Relaxed structures: Pnma YF3(010) on P42/mnm TiO2(110)

2 cells of YF3(010) on 3 of TiO2(110), with [100] along [1-10]; the film is strained by +2.2% and +1.8% in the plane and −1.1% along its normal. The learned potential PET-MAD placed the film on the substrate, for up to three pairs of terminations. DFT then relaxed up to 6 Å on each side of the interface, with the rest of the substrate held and the rest of the film rigid, and the same atoms of each slab alone.

The interface (72 F, 72 O, 36 Ti and 24 Y atoms), relaxed in r2SCAN+rVV10:
204
Lattice="0 6.4877 0 -8.8722 0 0 0 0 53.76" pbc="T T F"
O -8.862 6.484 7.311
O -5.905 6.484 7.311
O -2.947 6.484 7.311
Ti -7.375 0.003 8.373
Ti -4.418 0.003 8.373
Ti -1.461 0.003 8.373
O -7.389 2.026 8.439
O -4.431 2.026 8.439
O -1.474 2.026 8.439
O -7.388 4.46 8.445
O -4.43 4.46 8.445
O -1.473 4.46 8.445
Ti -8.869 3.245 8.767
Ti -5.911 3.245 8.767
Ti -2.954 3.245 8.767
O -5.915 0.003 9.85
O -2.957 0.003 9.85
O 0 0.003 9.85
O -5.915 3.242 10.564
O -2.957 3.242 10.564
O 0 3.242 10.564
Ti -8.861 6.487 11.702
Ti -5.903 6.487 11.702
Ti -2.946 6.487 11.702
O -7.394 1.298 11.811
O -4.436 1.298 11.811
O -1.479 1.298 11.811
O -7.394 5.187 11.81
O -4.437 5.187 11.81
O -1.48 5.187 11.81
Ti -7.394 3.243 11.922
Ti -4.437 3.243 11.922
Ti -1.479 3.243 11.922
O -5.915 3.244 13.098
O -2.957 3.244 13.098
O 0 3.244 13.098
O -5.915 0 13.802
O -2.957 0 13.802
O 0 0 13.802
Ti -7.394 0 15.072
Ti -4.436 0 15.072
Ti -1.479 0 15.072
O -7.394 1.974 15.072
O -4.436 1.974 15.072
O -1.479 1.974 15.072
Ti -5.915 3.244 15.072
Ti -2.957 3.244 15.072
Ti 0 3.244 15.072
O -7.394 4.514 15.072
O -4.436 4.514 15.072
O -1.479 4.514 15.072
O -5.915 0 16.342
O -2.957 0 16.342
O 0 0 16.342
O -5.915 3.244 17.046
O -2.957 3.244 17.046
O 0 3.244 17.046
Ti -5.915 0 18.316
Ti -2.957 0 18.316
Ti 0 0 18.316
O -7.394 1.27 18.316
O -4.436 1.27 18.316
O -1.479 1.27 18.316
Ti -7.394 3.244 18.316
Ti -4.436 3.244 18.316
Ti -1.479 3.244 18.316
O -7.394 5.218 18.316
O -4.436 5.218 18.316
O -1.479 5.218 18.316
O -5.915 3.244 19.586
O -2.957 3.244 19.586
O 0 3.244 19.586
O -5.915 0 20.29
O -2.957 0 20.29
O 0 0 20.29
O -4.435 4.523 21.536
O -1.479 4.516 21.545
Ti -7.384 6.441 21.495
Ti -4.425 6.471 21.544
Ti -1.492 6.464 21.516
O -7.392 1.965 21.597
O -4.438 1.965 21.593
O -1.48 1.961 21.594
Ti -5.894 3.225 21.56
Ti -0.018 3.209 21.556
O -7.396 4.513 21.555
Ti -2.96 3.259 21.751
O -0.022 6.428 22.797
O -5.9 6.45 22.792
O -2.951 6.469 22.857
O -5.834 3.345 23.533
O -0.064 3.302 23.535
O -2.979 3.344 23.593
O -7.41 1.29 24.572
Ti -7.329 3.315 24.642
Ti -0.014 0.017 24.651
Ti -5.957 0.111 24.676
O -4.447 1.316 24.729
Ti -2.983 0.142 24.773
O -1.449 1.275 24.763
O -7.377 5.262 24.789
O -4.419 5.277 24.896
Ti -1.358 3.308 24.986
O -1.482 5.281 25.038
Ti -4.429 3.381 25.083
O -6.112 3.046 26.02
O -2.85 3.004 26.069
O -8.781 3.264 26.163
F -6.01 0.211 26.636
F -8.57 0.33 26.609
F -3.205 0.386 26.88
F -4.475 4.204 27.231
Y -7.347 2.692 27.955
F -2.164 4.757 28.239
F -7.003 4.877 28.181
F -1.078 1.574 28.299
F -5.203 1.829 28.347
Y -3.055 2.677 28.29
Y -4.787 6 28.302
Y -0.317 5.883 28.398
F -7.639 0.808 29.272
F -0.022 3.878 29.416
F -3.274 0.669 29.53
F -4.376 4.095 29.623
F -6.662 2.893 30.325
F -2.241 2.854 30.414
F -1.037 6.115 30.444
F -5.591 6.15 30.382
Y -6.939 0.996 31.603
F -4.615 1.954 31.634
F -0.139 1.952 31.618
Y -5.284 4.202 31.636
Y -0.819 4.159 31.628
F -7.633 5.229 31.592
Y -2.518 0.939 31.658
F -3.171 5.226 31.669
F -6.691 2.877 32.898
F -2.255 2.877 32.898
F -5.531 6.12 32.9
F -1.095 6.12 32.9
F -7.748 0.736 33.75
F -3.312 0.736 33.75
F -4.475 3.977 33.751
F -0.039 3.977 33.751
F -5.387 1.653 35.013
F -0.951 1.653 35.013
Y -7.487 2.663 35.014
Y -3.05 2.663 35.014
F -6.835 4.897 35.014
F -2.399 4.897 35.014
Y -4.733 5.905 35.014
Y -0.297 5.905 35.014
F -7.748 0.736 36.278
F -3.312 0.736 36.278
F -4.475 3.978 36.276
F -0.039 3.978 36.276
F -6.692 2.877 37.129
F -2.256 2.877 37.129
F -5.529 6.12 37.129
F -1.093 6.12 37.129
Y -6.952 0.95 38.391
Y -2.516 0.95 38.391
F -4.617 1.958 38.392
F -0.181 1.958 38.392
Y -5.269 4.193 38.392
Y -0.833 4.193 38.392
F -7.606 5.202 38.391
F -3.17 5.202 38.391
F -6.691 2.877 39.654
F -2.255 2.877 39.654
F -5.531 6.12 39.657
F -1.095 6.12 39.657
F -7.748 0.736 40.506
F -3.312 0.736 40.506
F -4.475 3.977 40.508
F -0.039 3.977 40.508
F -5.397 1.649 41.764
F -0.96 1.649 41.764
Y -7.504 2.665 41.778
Y -3.068 2.665 41.778
F -6.823 4.891 41.767
F -2.387 4.891 41.767
Y -4.722 5.908 41.778
Y -0.286 5.908 41.778
F -7.764 0.757 43.062
F -3.328 0.757 43.062
F -4.455 4.004 43.062
F -0.019 4.004 43.062
F -6.633 2.874 43.869
F -2.196 2.874 43.869
F -5.591 6.118 43.87
F -1.155 6.118 43.87
Y -6.868 0.99 45.178
Y -2.432 0.99 45.178
F -4.502 1.959 45.235
F -0.065 1.959 45.235
Y -5.353 4.234 45.18
Y -0.917 4.234 45.18
F -7.717 5.199 45.234
F -3.281 5.199 45.234
F -6.555 2.821 46.427
F -2.119 2.821 46.427
F -5.666 6.066 46.428
F -1.23 6.066 46.428

The strained slab of Pnma YF3(010) alone (72 F and 24 Y atoms), relaxed in r2SCAN+rVV10:
96
Lattice="0 6.4877 0 -8.8722 0 0 0 0 33.6" pbc="T T F"
F -7.891 0.782 7.106
F -3.456 0.78 7.104
F -8.779 4.027 7.105
F -4.341 4.025 7.104
F -5.508 1.655 8.288
F -1.075 1.652 8.286
Y -7.586 2.611 8.343
Y -3.152 2.609 8.343
F -6.722 4.894 8.287
F -2.289 4.897 8.286
Y -4.647 5.853 8.343
Y -0.213 5.855 8.343
F -7.817 0.733 9.653
F -3.382 0.732 9.653
F -8.853 3.977 9.653
F -4.418 3.975 9.653
F -6.675 2.85 10.444
F -2.239 2.849 10.444
F -5.559 6.093 10.445
F -1.123 6.094 10.446
Y -6.938 0.947 11.736
Y -2.502 0.947 11.736
F -4.609 1.964 11.743
F -0.172 1.964 11.743
Y -5.297 4.191 11.736
Y -0.861 4.191 11.735
F -7.627 5.208 11.746
F -3.191 5.207 11.746
F -6.698 2.873 12.996
F -2.262 2.873 12.996
F -5.538 6.115 12.998
F -1.102 6.115 12.998
F -7.755 0.732 13.848
F -3.319 0.732 13.848
F -4.482 3.973 13.849
F -0.046 3.973 13.849
F -5.394 1.649 15.111
F -0.958 1.649 15.111
Y -7.493 2.659 15.111
Y -3.057 2.659 15.111
F -6.842 4.893 15.112
F -2.406 4.893 15.112
Y -4.74 5.9 15.111
Y -0.304 5.9 15.111
F -7.755 0.731 16.376
F -3.319 0.731 16.376
F -4.482 3.974 16.374
F -0.046 3.974 16.374
F -6.699 2.873 17.227
F -2.263 2.873 17.227
F -5.535 6.116 17.227
F -1.099 6.116 17.227
Y -6.959 0.945 18.489
Y -2.523 0.945 18.489
F -4.623 1.953 18.49
F -0.187 1.953 18.49
Y -5.276 4.189 18.49
Y -0.84 4.189 18.49
F -7.613 5.198 18.489
F -3.177 5.198 18.489
F -6.698 2.873 19.753
F -2.262 2.873 19.753
F -5.538 6.115 19.755
F -1.102 6.115 19.755
F -7.755 0.732 20.604
F -3.319 0.732 20.604
F -4.482 3.973 20.606
F -0.046 3.973 20.606
F -5.403 1.645 21.862
F -0.967 1.645 21.862
Y -7.511 2.66 21.875
Y -3.075 2.66 21.875
F -6.83 4.886 21.865
F -2.394 4.886 21.865
Y -4.729 5.904 21.876
Y -0.293 5.904 21.876
F -7.771 0.753 23.16
F -3.335 0.753 23.16
F -4.461 4 23.16
F -0.025 4 23.16
F -6.639 2.87 23.967
F -2.203 2.87 23.967
F -5.597 6.114 23.968
F -1.161 6.114 23.968
Y -6.875 0.986 25.276
Y -2.439 0.986 25.276
F -4.508 1.955 25.333
F -0.072 1.955 25.333
Y -5.36 4.229 25.278
Y -0.924 4.229 25.278
F -7.724 5.195 25.332
F -3.288 5.195 25.332
F -6.562 2.817 26.525
F -2.126 2.817 26.525
F -5.673 6.062 26.526
F -1.236 6.062 26.526
